Relaxed structures from a DFT study of Cl at the coincidence interface of Mo(110) with β-Si3N4(0001)

They can include metastable forms and reference structures, such as a clean host or a free molecule. Learned potentials proposed many of the starting structures, and made any amorphous part.

A periodic cell (ClMo90N64Si48), relaxed in r2SCAN with the first 43 atoms held:
203
Lattice="0 7.7175 0 -13.6428 0 0 -1.589 -1.1952 25.0863" pbc="T T T"
Mo -8.42 0.877 0.298
Mo -11.044 1.123 0.42
Mo -5.679 1.087 0.377
Mo -12.134 3.573 0.398
Mo -6.43 3.648 0.365
Mo -1.152 3.65 0.389
Mo -9.145 3.692 0.401
Mo -12.894 6.326 0.419
Mo -1.97 6.362 0.403
Mo -0.095 1.065 0.539
Mo -3.803 3.901 0.468
Mo -4.747 6.328 0.488
Mo -2.956 1.171 0.599
Mo -10.226 6.048 0.669
Mo -7.429 6.262 0.733
N -11.529 1.501 22.033
N -2.222 1.028 22.066
N -6.637 1.457 22.091
Si -14.833 2.458 22.116
N -9.056 4.964 22.099
N -4.761 5.199 22.065
N -13.46 5.405 22.12
Si -10.848 -0.092 22.189
Si -8.401 1.648 22.213
Si -4.013 3.615 22.18
N -2.261 3.849 22.215
Si -1.586 5.47 22.223
Si -7.99 6.339 22.232
N -9.079 0.025 22.329
N -4.514 -0.034 23.431
Si -12.052 2.371 23.426
N -13.751 2.521 23.428
Si -2.784 0.249 23.51
Si -5.623 1.343 23.496
Si -12.49 5.491 23.542
Si -5.175 6.053 23.508
N -11.491 -0.788 23.635
N -8.998 2.539 23.582
N -4.45 2.666 23.573
N -11.335 4.028 23.596
Si -9.538 4.213 23.588
N -6.906 6.341 23.62
N -2.11 6.243 23.74
Mo -10.167 2.34 2.573
Mo -7.423 2.383 2.598
Mo -0.183 4.958 2.598
Mo -11.997 7.499 2.639
Mo -6.511 -0.121 2.716
Mo -12.916 2.375 2.698
Mo -4.714 2.423 2.672
Mo -1.985 2.429 2.658
Mo -11.094 4.894 2.677
Mo -8.324 4.907 2.736
Mo -5.607 4.951 2.717
Mo -2.894 4.995 2.677
Mo -9.263 7.53 2.681
Mo -3.822 7.54 2.675
Mo -1.084 7.521 2.669
Mo -13.829 1.082 4.887
Mo -11.098 1.068 4.89
Mo -8.378 1.082 4.873
Mo -5.628 1.095 4.883
Mo -2.902 1.09 4.907
Mo -12.015 3.629 4.881
Mo -9.278 3.633 4.876
Mo -6.537 3.647 4.899
Mo -3.804 3.663 4.903
Mo -1.09 3.665 4.903
Mo -12.915 6.219 4.884
Mo -10.196 6.219 4.888
Mo -7.459 6.23 4.908
Mo -4.729 6.228 4.907
Mo -1.996 6.232 4.898
Mo -12.029 -0.227 7.111
Mo -9.292 -0.215 7.108
Mo -6.555 -0.207 7.122
Mo -3.817 -0.208 7.131
Mo -1.107 -0.214 7.133
Mo -12.93 2.339 7.12
Mo -10.2 2.344 7.095
Mo -7.46 2.365 7.098
Mo -4.728 2.367 7.115
Mo -2.012 2.359 7.137
Mo -13.838 4.911 7.123
Mo -11.113 4.91 7.107
Mo -8.382 4.922 7.094
Mo -5.633 4.942 7.125
Mo -2.914 4.943 7.141
Mo -5.674 1.034 9.296
Mo -11.134 1.061 9.35
Mo -8.374 1.07 9.311
Mo -9.277 3.623 9.304
Mo -6.579 3.667 9.288
Mo -12.95 6.178 9.3
Mo -10.185 6.16 9.307
Mo -7.474 6.202 9.321
Mo -2.954 1.045 9.386
Mo -13.882 1.068 9.403
Mo -11.995 3.592 9.35
Mo -1.108 3.603 9.383
Mo -3.846 3.651 9.368
Mo -4.793 6.219 9.396
Mo -2.058 6.196 9.38
Mo -12.012 -0.411 11.392
Mo -9.232 -0.197 11.401
Mo -4.814 2.425 11.396
Mo -13.646 4.855 11.427
Mo -7.461 2.413 11.473
Mo -11.062 4.867 11.516
Mo -2.975 4.972 11.531
Mo -1.243 -0.248 11.586
Mo -6.529 -0.085 11.614
Mo -10.236 2.295 11.581
Mo -8.382 4.828 11.568
Mo -5.736 5.061 11.631
Mo -3.889 -0.06 11.713
Mo -12.906 2.208 11.727
Mo -2.149 2.334 11.731
N -2.478 0.722 13.097
Cl -13.423 0.208 13.296
N -6.739 1.372 13.434
N -2.291 3.875 13.435
N -11.243 1.666 13.512
Si -4.079 3.56 13.5
N -8.995 4.993 13.546
N -4.698 5.197 13.49
Si -1.626 5.681 13.508
Si -10.836 -0.097 13.552
N -9.091 -0.003 13.649
Si -8.48 1.647 13.594
Si -14.184 3.328 13.589
Si -7.94 6.373 13.579
N -13.648 5.031 13.745
N -4.589 0.026 14.742
Si -2.838 0.249 14.781
Si -5.666 1.422 14.834
Si -11.913 2.386 14.942
N -11.304 4.012 14.886
Si -9.546 4.151 14.925
Si -5.233 6.112 14.876
N -8.855 2.543 15.026
N -13.689 2.56 15.045
N -4.554 2.782 14.97
Si -12.416 5.343 14.978
N -6.971 6.313 15.014
N -2.105 6.39 14.985
N -11.387 6.764 14.985
N -2.267 1.076 16.257
N -6.592 1.466 16.344
Si -1.182 2.473 16.346
N -2.24 3.889 16.307
Si -10.815 -0.134 16.416
N -9.056 0.047 16.404
N -11.519 1.481 16.384
Si -8.345 1.661 16.424
Si -4.01 3.681 16.366
N -9.072 4.955 16.405
N -4.754 5.281 16.35
N -13.411 5.394 16.419
Si -1.538 5.509 16.388
Si -8.004 6.347 16.425
N -4.539 0.03 17.736
Si -2.783 0.228 17.735
Si -5.589 1.447 17.774
Si -12.085 2.311 17.798
N -13.859 2.428 17.803
N -4.518 2.849 17.808
N -11.374 3.925 17.811
Si -9.603 4.106 17.827
Si -12.415 5.351 17.844
Si -5.257 6.133 17.791
N -2.039 6.348 17.824
N -8.836 2.515 17.857
N -7.019 6.318 17.86
N -11.345 6.752 17.854
N -2.272 1.043 19.2
N -11.582 1.466 19.231
N -6.583 1.477 19.225
Si -14.859 2.458 19.229
N -2.258 3.88 19.248
N -4.781 5.271 19.23
Si -10.825 -0.127 19.292
N -9.066 0.047 19.322
Si -8.346 1.657 19.291
Si -4.016 3.681 19.258
N -9.089 4.937 19.268
N -13.42 5.372 19.274
Si -1.55 5.494 19.279
Si -8.021 6.341 19.303
Si -2.794 0.197 20.644
Si -12.096 2.334 20.637
N -11.353 -0.953 20.74
N -4.555 0.009 20.676
Si -5.601 1.433 20.665
N -13.861 2.458 20.651
N -8.854 2.495 20.731
N -4.514 2.817 20.691
N -11.378 3.943 20.721
Si -9.6 4.097 20.705
Si -12.423 5.364 20.705
Si -5.272 6.111 20.673
N -7.029 6.321 20.739
N -2.068 6.312 20.732

A periodic cell (ClMo89N64Si48), relaxed in r2SCAN with the first 43 atoms held:
202
Lattice="0 7.7175 0 -13.6428 0 0 -1.589 -1.1952 25.0863" pbc="T T T"
Mo -8.42 0.877 0.298
Mo -11.044 1.123 0.42
Mo -5.679 1.087 0.377
Mo -12.134 3.573 0.398
Mo -6.43 3.648 0.365
Mo -1.152 3.65 0.389
Mo -9.145 3.692 0.401
Mo -12.894 6.326 0.419
Mo -1.97 6.362 0.403
Mo -0.095 1.065 0.539
Mo -3.803 3.901 0.468
Mo -4.747 6.328 0.488
Mo -2.956 1.171 0.599
Mo -10.226 6.048 0.669
Mo -7.429 6.262 0.733
N -11.529 1.501 22.033
N -2.222 1.028 22.066
N -6.637 1.457 22.091
Si -14.833 2.458 22.116
N -9.056 4.964 22.099
N -4.761 5.199 22.065
N -13.46 5.405 22.12
Si -10.848 -0.092 22.189
Si -8.401 1.648 22.213
Si -4.013 3.615 22.18
N -2.261 3.849 22.215
Si -1.586 5.47 22.223
Si -7.99 6.339 22.232
N -9.079 0.025 22.329
N -4.514 -0.034 23.431
Si -12.052 2.371 23.426
N -13.751 2.521 23.428
Si -2.784 0.249 23.51
Si -5.623 1.343 23.496
Si -12.49 5.491 23.542
Si -5.175 6.053 23.508
N -11.491 -0.788 23.635
N -8.998 2.539 23.582
N -4.45 2.666 23.573
N -11.335 4.028 23.596
Si -9.538 4.213 23.588
N -6.906 6.341 23.62
N -2.11 6.243 23.74
Mo -10.16 2.354 2.575
Mo -7.418 2.396 2.604
Mo -0.175 4.974 2.601
Mo -11.988 7.515 2.641
Mo -6.505 -0.109 2.716
Mo -12.909 2.39 2.699
Mo -4.708 2.436 2.673
Mo -1.979 2.446 2.655
Mo -11.086 4.906 2.683
Mo -8.316 4.921 2.743
Mo -5.6 4.963 2.723
Mo -2.888 5.008 2.676
Mo -9.255 7.543 2.681
Mo -1.077 7.535 2.673
Mo -3.816 7.552 2.678
Mo -13.818 1.115 4.88
Mo -11.078 1.096 4.898
Mo -8.361 1.109 4.879
Mo -5.614 1.117 4.885
Mo -2.893 1.117 4.905
Mo -11.998 3.661 4.891
Mo -9.264 3.657 4.887
Mo -6.52 3.669 4.904
Mo -3.791 3.69 4.907
Mo -1.077 3.696 4.904
Mo -12.9 6.247 4.882
Mo -10.181 6.246 4.893
Mo -7.445 6.255 4.919
Mo -4.717 6.253 4.913
Mo -1.983 6.26 4.906
Mo -12.014 -0.169 7.096
Mo -9.271 -0.196 7.123
Mo -6.529 -0.187 7.144
Mo -3.802 -0.175 7.133
Mo -1.088 -0.17 7.122
Mo -12.912 2.407 7.121
Mo -10.177 2.386 7.112
Mo -7.439 2.387 7.111
Mo -4.709 2.398 7.126
Mo -2 2.406 7.128
Mo -13.821 4.96 7.134
Mo -11.095 4.958 7.12
Mo -8.35 4.954 7.092
Mo -5.608 4.967 7.141
Mo -2.899 4.982 7.155
Mo -5.641 1.046 9.313
Mo -11.092 1.114 9.304
Mo -8.343 1.085 9.334
Mo -13.864 1.178 9.337
Mo -9.234 3.666 9.302
Mo -6.549 3.684 9.296
Mo -10.162 6.222 9.281
Mo -7.455 6.22 9.344
Mo -12.911 6.284 9.294
Mo -2.917 1.088 9.37
Mo -11.957 3.677 9.43
Mo -3.812 3.692 9.395
Mo -1.102 3.704 9.387
Mo -4.756 6.231 9.446
Mo -2.038 6.281 9.405
Mo -12.017 -0.159 11.369
Mo -9.242 -0.212 11.434
Mo -4.783 2.418 11.373
Mo -13.721 5.016 11.416
Mo -1.062 -0.179 11.54
Mo -7.426 2.399 11.485
Mo -6.512 -0.1 11.63
Mo -12.96 2.248 11.594
Mo -10.154 2.219 11.575
Mo -8.367 4.8 11.589
Mo -5.74 5.036 11.646
Mo -2.091 2.267 11.73
Mo -2.865 5.002 11.668
Mo -3.816 -0.073 11.779
Cl -11.431 4.305 11.852
N -2.357 0.677 13.133
N -6.791 1.33 13.449
N -11.518 1.454 13.403
N -2.37 3.641 13.364
Si -10.918 -0.231 13.549
Si -4.119 3.519 13.497
N -4.673 5.189 13.486
Si -1.348 6.093 13.465
Si -8.529 1.579 13.595
Si -14.314 3.346 13.599
N -8.928 4.917 13.568
Si -7.958 6.339 13.601
N -9.156 -0.065 13.671
N -13.659 4.992 13.764
N -4.578 0.025 14.703
Si -2.823 0.261 14.806
Si -5.698 1.4 14.835
Si -12.011 2.258 14.885
N -11.329 3.878 14.869
Si -9.569 4.08 14.915
Si -5.224 6.105 14.865
N -13.762 2.481 14.988
N -8.916 2.462 15.025
N -4.617 2.776 14.976
Si -12.426 5.226 14.995
N -6.964 6.31 15.021
N -2.026 6.439 14.997
N -11.446 6.67 14.992
N -2.311 1.09 16.283
N -6.62 1.43 16.348
Si -1.211 2.463 16.336
N -2.263 3.882 16.284
N -4.749 5.284 16.344
Si -10.85 -0.198 16.41
N -9.089 -0.013 16.406
N -11.577 1.404 16.353
Si -8.378 1.602 16.425
Si -4.032 3.671 16.356
N -9.087 4.901 16.391
N -13.42 5.304 16.434
Si -1.539 5.491 16.377
Si -8.018 6.3 16.421
N -4.555 0.019 17.734
Si -2.798 0.216 17.744
Si -5.607 1.436 17.773
Si -12.101 2.269 17.773
N -13.874 2.413 17.786
N -4.542 2.845 17.804
N -11.381 3.88 17.806
Si -9.614 4.067 17.823
Si -5.268 6.122 17.787
N -2.039 6.339 17.817
N -8.858 2.472 17.854
Si -12.426 5.299 17.854
N -7.032 6.285 17.856
N -11.36 6.705 17.862
N -2.281 1.034 19.203
N -11.598 1.438 19.218
N -6.592 1.465 19.228
Si -1.223 2.448 19.221
N -2.266 3.87 19.24
N -4.785 5.266 19.228
Si -10.836 -0.153 19.289
N -9.076 0.023 19.323
Si -8.357 1.633 19.294
Si -4.026 3.673 19.253
N -9.094 4.91 19.26
N -13.428 5.347 19.282
Si -1.557 5.484 19.276
Si -8.029 6.318 19.3
Si -2.797 0.192 20.647
Si -12.1 2.321 20.627
N -13.865 2.45 20.644
N -11.356 -0.964 20.745
N -4.558 0.004 20.677
Si -5.604 1.429 20.664
N -8.86 2.483 20.73
N -4.519 2.814 20.691
N -11.381 3.932 20.717
Si -9.603 4.087 20.706
Si -12.426 5.352 20.707
Si -5.276 6.106 20.671
N -7.033 6.312 20.736
N -2.071 6.307 20.73

A periodic cell (ClMo90N64Si48), relaxed in r2SCAN with the first 43 atoms held:
203
Lattice="0 7.7175 0 -13.6428 0 0 -1.589 -1.1952 25.0863" pbc="T T T"
Mo -8.42 0.877 0.298
Mo -11.044 1.123 0.42
Mo -5.679 1.087 0.377
Mo -12.134 3.573 0.398
Mo -6.43 3.648 0.365
Mo -1.152 3.65 0.389
Mo -9.145 3.692 0.401
Mo -12.894 6.326 0.419
Mo -1.97 6.362 0.403
Mo -0.095 1.065 0.539
Mo -3.803 3.901 0.468
Mo -4.747 6.328 0.488
Mo -2.956 1.171 0.599
Mo -10.226 6.048 0.669
Mo -7.429 6.262 0.733
N -11.529 1.501 22.033
N -2.222 1.028 22.066
N -6.637 1.457 22.091
Si -14.833 2.458 22.116
N -9.056 4.964 22.099
N -4.761 5.199 22.065
N -13.46 5.405 22.12
Si -10.848 -0.092 22.189
Si -8.401 1.648 22.213
Si -4.013 3.615 22.18
N -2.261 3.849 22.215
Si -1.586 5.47 22.223
Si -7.99 6.339 22.232
N -9.079 0.025 22.329
N -4.514 -0.034 23.431
Si -12.052 2.371 23.426
N -13.751 2.521 23.428
Si -2.784 0.249 23.51
Si -5.623 1.343 23.496
Si -12.49 5.491 23.542
Si -5.175 6.053 23.508
N -11.491 -0.788 23.635
N -8.998 2.539 23.582
N -4.45 2.666 23.573
N -11.335 4.028 23.596
Si -9.538 4.213 23.588
N -6.906 6.341 23.62
N -2.11 6.243 23.74
Mo -10.153 2.354 2.576
Mo -7.407 2.399 2.603
Mo -0.167 4.974 2.602
Mo -11.981 7.513 2.641
Mo -6.498 -0.108 2.719
Mo -12.898 2.391 2.698
Mo -4.701 2.438 2.672
Mo -1.97 2.443 2.657
Mo -11.076 4.908 2.683
Mo -8.309 4.921 2.743
Mo -5.593 4.965 2.725
Mo -2.88 5.009 2.675
Mo -9.247 7.546 2.683
Mo -1.069 7.536 2.669
Mo -3.808 7.554 2.679
Mo -13.799 1.113 4.886
Mo -11.062 1.101 4.898
Mo -8.349 1.111 4.883
Mo -5.602 1.118 4.893
Mo -2.875 1.117 4.903
Mo -11.984 3.663 4.888
Mo -9.245 3.664 4.889
Mo -6.51 3.675 4.912
Mo -3.774 3.691 4.907
Mo -1.058 3.698 4.9
Mo -12.884 6.249 4.885
Mo -10.166 6.248 4.898
Mo -7.428 6.254 4.921
Mo -4.7 6.254 4.912
Mo -1.966 6.263 4.906
Mo -11.979 -0.175 7.114
Mo -9.238 -0.172 7.115
Mo -6.511 -0.173 7.131
Mo -3.776 -0.169 7.138
Mo -1.056 -0.167 7.126
Mo -12.886 2.406 7.121
Mo -10.156 2.395 7.102
Mo -7.415 2.41 7.122
Mo -4.683 2.409 7.121
Mo -1.967 2.408 7.131
Mo -13.793 4.97 7.141
Mo -11.064 4.961 7.124
Mo -8.341 4.97 7.125
Mo -5.586 4.977 7.14
Mo -2.865 4.983 7.145
Mo -11.071 1.135 9.316
Mo -8.332 1.107 9.3
Mo -5.62 1.054 9.318
Mo -6.514 3.691 9.321
Mo -10.164 6.233 9.346
Mo -12.868 6.253 9.33
Mo -2.874 1.098 9.352
Mo -13.814 1.164 9.355
Mo -11.942 3.666 9.371
Mo -9.232 3.679 9.365
Mo -3.762 3.705 9.375
Mo -1.06 3.706 9.386
Mo -7.403 6.231 9.365
Mo -4.685 6.264 9.38
Mo -1.98 6.274 9.414
Mo -4.677 2.394 11.35
Mo -9.204 -0.132 11.386
Mo -1.028 -0.182 11.537
Mo -12.012 -0.145 11.463
Mo -7.381 2.328 11.534
Mo -8.347 4.907 11.529
Mo -13.578 4.97 11.486
Mo -6.462 -0.135 11.619
Mo -10.198 2.345 11.589
Mo -12.881 2.367 11.589
Mo -5.515 5.085 11.643
Mo -2.031 2.273 11.71
Mo -2.841 5 11.679
Mo -10.932 5.057 11.653
Mo -3.779 -0.063 11.756
N -2.342 0.657 13.132
N -11.577 1.414 13.347
Cl -6.928 3.93 13.256
N -2.3 3.617 13.351
N -6.828 1.157 13.481
Si -4.023 3.477 13.511
N -9.392 5.09 13.519
N -4.48 5.192 13.523
Si -1.322 6.106 13.473
Si -10.959 -0.326 13.581
Si -8.557 1.561 13.597
Si -14.257 3.342 13.59
Si -8.133 6.364 13.585
N -9.247 -0.022 13.664
N -13.649 4.999 13.792
N -4.583 -0.005 14.723
Si -2.825 0.246 14.808
Si -5.702 1.351 14.834
Si -5.225 6.08 14.837
Si -12.059 2.204 14.866
N -11.404 3.831 14.887
Si -9.678 4.084 14.904
N -13.792 2.445 14.985
N -8.931 2.488 15.006
N -4.605 2.736 14.967
Si -12.458 5.207 15.037
N -7.032 6.254 14.951
N -2.007 6.441 15.005
N -11.497 6.66 15.049
N -2.331 1.08 16.288
N -11.592 1.392 16.349
N -6.634 1.422 16.341
Si -1.235 2.453 16.334
N -2.288 3.875 16.281
N -4.795 5.262 16.333
Si -10.867 -0.204 16.433
N -9.104 -0.012 16.392
Si -8.393 1.609 16.412
Si -4.056 3.655 16.352
N -9.132 4.898 16.371
Si -1.56 5.481 16.386
Si -8.043 6.286 16.396
N -13.448 5.28 16.467
N -4.574 0.007 17.734
Si -2.816 0.208 17.748
Si -5.622 1.427 17.771
Si -12.117 2.265 17.768
N -13.89 2.406 17.782
N -8.867 2.471 17.846
N -4.558 2.835 17.804
N -11.395 3.874 17.809
Si -9.63 4.063 17.818
Si -5.29 6.111 17.777
N -7.054 6.275 17.833
N -2.062 6.33 17.824
Si -12.441 5.292 17.873
N -11.373 6.698 17.88
N -2.293 1.029 19.203
N -11.607 1.437 19.215
N -6.602 1.459 19.227
Si -1.233 2.443 19.221
N -2.277 3.864 19.239
N -4.801 5.26 19.221
Si -10.845 -0.154 19.296
N -9.085 0.022 19.317
Si -8.365 1.632 19.29
Si -4.038 3.668 19.25
N -9.103 4.907 19.253
N -13.44 5.343 19.295
Si -1.57 5.478 19.281
Si -8.04 6.315 19.291
Si -2.803 0.19 20.65
Si -12.104 2.321 20.626
N -13.869 2.447 20.642
N -4.564 0.001 20.675
Si -5.609 1.426 20.663
N -8.863 2.482 20.727
N -4.525 2.812 20.691
N -11.384 3.931 20.717
Si -9.606 4.087 20.705
Si -12.429 5.351 20.713
Si -5.281 6.103 20.668
N -7.04 6.31 20.727
N -2.079 6.304 20.734
N -11.359 -0.966 20.75

A periodic cell (ClMo89N64Si48), relaxed in r2SCAN with the first 43 atoms held:
202
Lattice="0 7.7175 0 -13.6428 0 0 -1.589 -1.1952 25.0863" pbc="T T T"
Mo -8.42 0.877 0.298
Mo -11.044 1.123 0.42
Mo -5.679 1.087 0.377
Mo -12.134 3.573 0.398
Mo -6.43 3.648 0.365
Mo -1.152 3.65 0.389
Mo -9.145 3.692 0.401
Mo -12.894 6.326 0.419
Mo -1.97 6.362 0.403
Mo -0.095 1.065 0.539
Mo -3.803 3.901 0.468
Mo -4.747 6.328 0.488
Mo -2.956 1.171 0.599
Mo -10.226 6.048 0.669
Mo -7.429 6.262 0.733
N -11.529 1.501 22.033
N -2.222 1.028 22.066
N -6.637 1.457 22.091
Si -14.833 2.458 22.116
N -9.056 4.964 22.099
N -4.761 5.199 22.065
N -13.46 5.405 22.12
Si -10.848 -0.092 22.189
Si -8.401 1.648 22.213
Si -4.013 3.615 22.18
N -2.261 3.849 22.215
Si -1.586 5.47 22.223
Si -7.99 6.339 22.232
N -9.079 0.025 22.329
N -4.514 -0.034 23.431
Si -12.052 2.371 23.426
N -13.751 2.521 23.428
Si -2.784 0.249 23.51
Si -5.623 1.343 23.496
Si -12.49 5.491 23.542
Si -5.175 6.053 23.508
N -11.491 -0.788 23.635
N -8.998 2.539 23.582
N -4.45 2.666 23.573
N -11.335 4.028 23.596
Si -9.538 4.213 23.588
N -6.906 6.341 23.62
N -2.11 6.243 23.74
Mo -10.123 2.326 2.569
Mo -7.383 2.37 2.603
Mo -13.786 4.949 2.593
Mo -11.955 7.491 2.635
Mo -12.874 2.363 2.695
Mo -4.678 2.414 2.677
Mo -1.948 2.418 2.653
Mo -11.045 4.878 2.681
Mo -8.278 4.891 2.738
Mo -5.572 4.941 2.724
Mo -2.857 4.984 2.675
Mo -9.219 7.517 2.686
Mo -3.785 7.529 2.68
Mo -1.047 7.51 2.665
Mo -6.469 7.58 2.726
Mo -11.011 1.047 4.89
Mo -13.753 1.055 4.876
Mo -8.297 1.057 4.886
Mo -5.56 1.064 4.898
Mo -2.832 1.06 4.899
Mo -11.926 3.606 4.869
Mo -9.188 3.607 4.887
Mo -6.463 3.621 4.917
Mo -3.739 3.635 4.9
Mo -1.016 3.638 4.895
Mo -12.834 6.196 4.867
Mo -10.107 6.193 4.89
Mo -7.38 6.202 4.927
Mo -4.655 6.197 4.922
Mo -1.922 6.203 4.896
Mo -11.896 -0.263 7.082
Mo -3.718 -0.252 7.133
Mo -0.994 -0.255 7.113
Mo -9.162 -0.243 7.123
Mo -6.443 -0.245 7.145
Mo -12.812 2.307 7.095
Mo -10.077 2.319 7.104
Mo -7.335 2.331 7.142
Mo -4.607 2.318 7.138
Mo -1.905 2.325 7.107
Mo -13.713 4.878 7.098
Mo -10.99 4.878 7.096
Mo -8.259 4.887 7.124
Mo -2.8 4.907 7.142
Mo -5.521 4.901 7.157
Mo -8.234 1.033 9.344
Mo -13.7 1.064 9.291
Mo -10.994 1.063 9.313
Mo -11.861 3.578 9.337
Mo -9.144 3.606 9.345
Mo -6.416 3.566 9.337
Mo -0.954 3.573 9.309
Mo -12.802 6.136 9.266
Mo -10.046 6.133 9.318
Mo -1.863 6.132 9.332
Mo -2.769 0.943 9.38
Mo -5.503 0.951 9.391
Mo -3.701 3.523 9.365
Mo -4.611 6.11 9.395
Mo -7.307 6.16 9.391
Mo -11.928 -0.397 11.281
Mo -9.168 -0.193 11.401
Mo -2.689 4.744 11.436
Mo -7.282 2.328 11.52
Mo -13.502 4.809 11.506
Mo -6.375 -0.183 11.637
Mo -1.868 2.011 11.571
Mo -4.498 2.222 11.579
Mo -10.106 2.309 11.565
Mo -12.767 2.351 11.621
Mo -8.202 4.796 11.566
Mo -10.864 4.941 11.623
Mo -3.626 -0.344 11.658
Mo -5.536 4.875 11.658
Cl -13.904 0.277 12.593
N -3.019 1.043 13.087
N -11.464 1.666 13.432
Si -11.01 -0.077 13.513
N -6.828 1.383 13.482
N -9.239 4.999 13.481
Si -1.813 5.795 13.497
N -9.245 0.028 13.643
Si -8.572 1.659 13.601
Si -14.438 3.431 13.55
Si -4.164 3.69 13.586
N -2.446 4.101 13.585
N -4.981 5.235 13.586
Si -8.153 6.368 13.589
N -13.786 5.153 13.693
Si -3.064 0.384 14.796
N -4.776 0.052 14.889
Si -5.792 1.469 14.892
Si -12.095 2.403 14.88
N -11.467 4.032 14.863
Si -9.708 4.159 14.913
Si -12.563 5.394 14.945
Si -5.432 6.157 14.948
N -13.866 2.6 14.958
N -8.98 2.567 15.024
N -4.673 2.832 15.005
N -7.171 6.332 15.012
N -2.191 6.576 14.97
N -11.572 6.833 14.96
N -2.426 1.181 16.279
N -11.664 1.526 16.339
Si -1.31 2.551 16.327
N -2.358 3.984 16.319
Si -10.962 -0.084 16.389
N -9.2 0.085 16.407
N -6.721 1.518 16.386
Si -8.474 1.693 16.436
Si -4.123 3.734 16.394
N -9.214 4.978 16.393
N -4.89 5.319 16.384
N -13.529 5.43 16.405
Si -1.652 5.612 16.369
Si -8.158 6.38 16.439
N -4.637 0.071 17.781
Si -2.882 0.293 17.75
Si -5.684 1.486 17.794
Si -12.184 2.347 17.775
N -13.954 2.477 17.773
N -4.607 2.883 17.827
N -11.472 3.958 17.806
Si -9.707 4.133 17.833
Si -12.513 5.382 17.821
Si -5.355 6.175 17.817
N -2.122 6.415 17.832
N -11.447 6.787 17.835
N -8.942 2.542 17.875
N -7.124 6.35 17.853
N -2.332 1.082 19.215
N -11.65 1.488 19.202
N -6.651 1.505 19.249
Si -1.274 2.494 19.226
N -2.317 3.915 19.249
N -4.844 5.297 19.235
Si -10.893 -0.106 19.273
N -9.133 0.068 19.323
Si -8.413 1.678 19.299
Si -4.074 3.708 19.264
N -9.156 4.957 19.271
N -13.48 5.397 19.272
Si -1.61 5.53 19.272
Si -8.088 6.363 19.312
Si -12.123 2.341 20.633
N -13.889 2.473 20.638
N -11.386 -0.939 20.731
N -4.583 0.022 20.689
Si -2.822 0.211 20.651
Si -5.628 1.446 20.662
N -8.889 2.505 20.747
N -4.542 2.829 20.695
N -11.409 3.952 20.721
Si -9.634 4.107 20.712
Si -12.453 5.376 20.689
Si -5.3 6.125 20.684
N -7.06 6.334 20.733
N -2.097 6.327 20.743
